Relaxed structures from a DFT study of gaseous HfF4(thf); name: tetrafluoro(tetrahydrofuran)hafnium

They can include metastable forms and fragments. An ion may have rearranged or come apart. Learned potentials proposed many of the starting structures.

The neutral form of HfF4(thf) (4 C, 4 F, 8 H, 1 Hf and 1 O atoms, singlet), relaxed in ωB97X-D3(BJ):
18
pbc="F F F"
Hf -2.333 -1.167 -0.255
F -1.399 -2.329 -1.479
F -2.921 0.593 -0.785
F -4.037 -2.05 -0.246
F -1.849 -1.378 1.599
C 1.89 0.109 0.464
C 1.367 1.488 0.052
C -0.138 1.284 0.1
O -0.323 -0.086 -0.346
C 0.916 -0.84 -0.226
H 1.83 -0.011 1.558
H 2.929 -0.074 0.157
H 1.697 2.296 0.721
H 1.687 1.737 -0.973
H -0.534 1.371 1.125
H -0.72 1.928 -0.571
H 0.711 -1.755 0.348
H 1.228 -1.117 -1.243

The cation of HfF4(thf) (4 C, 4 F, 8 H, 1 Hf and 1 O atoms, charge +1, doublet), relaxed in ωB97X-D3(BJ):
18
pbc="F F F"
Hf -2.809 -1.449 -0.92
F -0.957 -1.692 -1.369
F -3.862 -1.183 -2.466
F -3.408 -2.867 0.174
F -2.632 0.176 0.099
C 1.474 -0.385 0.758
C 1.057 0.966 1.358
C 0.201 1.557 0.251
O 0.667 1.011 -0.966
C 1.573 -0.072 -0.726
H 0.705 -1.156 0.92
H 2.424 -0.762 1.159
H 0.498 0.87 2.298
H 1.928 1.615 1.543
H -0.871 1.214 0.277
H 0.144 2.652 0.109
H 1.317 -0.856 -1.459
H 2.553 0.359 -1.039

The anion of HfF4(thf) (4 C, 4 F, 8 H, 1 Hf and 1 O atoms, charge -1, doublet), relaxed in ωB97X-D3(BJ):
18
pbc="F F F"
Hf -2.127 -1.324 0.621
F -0.727 -2.661 0.146
F -3.081 0.413 0.753
F -3.062 -1.744 -1.07
F -0.916 -0.698 2.089
C 1.604 -0.247 -0.016
C 1.147 1.078 0.633
C -0.204 1.378 -0.046
O -0.572 0.177 -0.739
C 0.649 -0.407 -1.198
H 1.444 -1.084 0.679
H 2.66 -0.237 -0.329
H 1.014 0.954 1.716
H 1.865 1.896 0.456
H -1.02 1.611 0.649
H -0.113 2.191 -0.791
H 0.439 -1.449 -1.466
H 0.998 0.153 -2.089

The neutral form of HfF3(thf) (4 C, 3 F, 8 H, 1 Hf and 1 O atoms, doublet), relaxed in ωB97X-D3(BJ):
17
pbc="F F F"
Hf 0.65 1.991 -1.869
F 1.677 0.493 -2.565
F 0.456 3.091 -0.277
F 0.61 3.252 -3.315
C -0.354 -0.723 1.689
C -0.533 -1.709 0.532
C 0.25 -1.045 -0.593
O 0.154 0.385 -0.322
C -0.45 0.62 0.982
H -1.114 -0.83 2.476
H 0.639 -0.843 2.151
H -1.598 -1.796 0.263
H -0.154 -2.717 0.754
H -0.155 -1.23 -1.597
H 1.316 -1.31 -0.591
H -1.494 0.933 0.823
H 0.099 1.44 1.459

The cation of HfF3(thf) (4 C, 3 F, 8 H, 1 Hf and 1 O atoms, charge +1, singlet), relaxed in ωB97X-D3(BJ):
17
pbc="F F F"
Hf 2.106 1.506 -0.575
F 3.385 0.265 -1.176
F 2.505 2.345 1.06
F 1.559 2.722 -1.901
C -1.393 -0.591 1.04
C -1.255 -1.308 -0.307
C 0.184 -1.037 -0.702
O 0.452 0.321 -0.125
C -0.646 0.71 0.817
H -2.439 -0.403 1.316
H -0.924 -1.172 1.849
H -1.946 -0.886 -1.053
H -1.447 -2.388 -0.236
H 0.365 -0.97 -1.783
H 0.906 -1.719 -0.23
H -1.246 1.471 0.297
H -0.165 1.134 1.71

The anion of HfF3(thf) (4 C, 3 F, 8 H, 1 Hf and 1 O atoms, charge -1, singlet), relaxed in ωB97X-D3(BJ):
17
pbc="F F F"
Hf 0.681 2.039 -1.898
F 1.387 0.375 -2.723
F -0.201 3.035 -0.423
F 1.101 3.415 -3.21
C -0.325 -0.727 1.706
C -0.523 -1.713 0.551
C 0.264 -1.05 -0.576
O 0.16 0.364 -0.32
C -0.381 0.619 0.991
H -1.089 -0.812 2.495
H 0.665 -0.876 2.169
H -1.591 -1.779 0.286
H -0.16 -2.729 0.771
H -0.126 -1.242 -1.583
H 1.331 -1.324 -0.563
H -1.411 0.991 0.872
H 0.218 1.414 1.454
